CoZn3Te4 (P-42m)

CoZn3Te4 was derived from MnZn3Te4 (P-43m; itself a constructed crystal) by replacing Mn by Co.

How was it computed?
Structure relaxed by PBEsol in a DFT program. Relaxed separately: the hybrid HSE06 and the machine-learned potential PET-OMat-S.

Computing times, on virtual CPUs of a shared AMD EPYC server
Method | k-points | One run
PBEsol | 6×6×3 | 2.7 min on 2 CPUs
r2SCAN | 6×6×3 | 1.9 min on 2 CPUs
HSE06 | 6×6×3 | 99 s on 16 CPUs
HISS | 6×6×3 | 1.7 min on 16 CPUs
PET-OMat-S | n/a | under 1 s on 1 CPU
PBEsol+DMFT (w2dynamics) | 6×6×6 | not given
One run is the wall time to compute the 16-atom cell from scratch, at fixed geometry with those k-points, plus any analysis of its bands, orbitals and charges, which differs between methods. DMFT's k-points and times are for primitive cells, which can have fewer atoms, and one run covers its bands and all the iterations of its loop.

The relaxed crystal lies within 0.1 Å of the higher symmetry P-43m. In a test of crystals so near a higher symmetry, about one in twenty had stopped over 1 meV per atom short of its minimum. Spin-orbit coupling is left out of the properties listed below, though the crystal holds Te. Bulk CoZn3Te4 was computed with one antiparallel order, which can lower its symmetry. At its relaxed geometry under PBEsol, the parallel order ends about 100 meV per magnetic atom higher, and no other order was tried.

Where are the atoms?
data_CoZn3Te4
_symmetry_space_group_name_H-M 'P-42m'
_symmetry_Int_Tables_number 111
_cell_length_a 6.008
_cell_length_b 6.008
_cell_length_c 5.96
_cell_angle_alpha 90
_cell_angle_beta 90
_cell_angle_gamma 90
loop_
_atom_site_label
_atom_site_fract_x
_atom_site_fract_y
_atom_site_fract_z
Co1 0 0 0
Zn1 0 0.5 0.5
Zn2 0.5 0.5 0
Te1 0.2425 0.2425 0.7574

Zn has 4 Te at 2.62 Å; Co has 4 Te at 2.52 Å.

What does the calculation predict?
Band gap (eV): PBEsol gives 0.20, HSE06 gives 2.22
Formation energy (eV/atom): PBEsol gives −0.201, HSE06 gives −0.584, PET-OMat-S gives −0.288
Volume per atom (Å³): PBEsol gives 26.89, HSE06 gives 28.83, PET-OMat-S gives 28.83
Bulk modulus (GPa): PBEsol gives 52, PET-OMat-S gives 45
Harmonic-mean hole mass (m_e): HSE06 gives 0.36

r2SCAN in a DFT program disagrees on the harmonic-mean hole mass, giving 0.60 m_e. Dynamical mean-field theory (PBEsol+DMFT in w2dynamics; U = 7.3 eV and J = 0.88 eV on Co d; a static U of 2 eV on Te p) describes the paramagnet at 600 K. Such results depend on U and J, and a gap is typically 0.6 eV off. The paramagnet is an insulator, whose states are 36% Co d just below the gap and 57% just above. It has a gap of about 1.8 eV and unscreened d moments of up to 2.8 μB.

What is known of its stability?
At 0 K, PBEsol finds no imaginary vibration at the zone centre.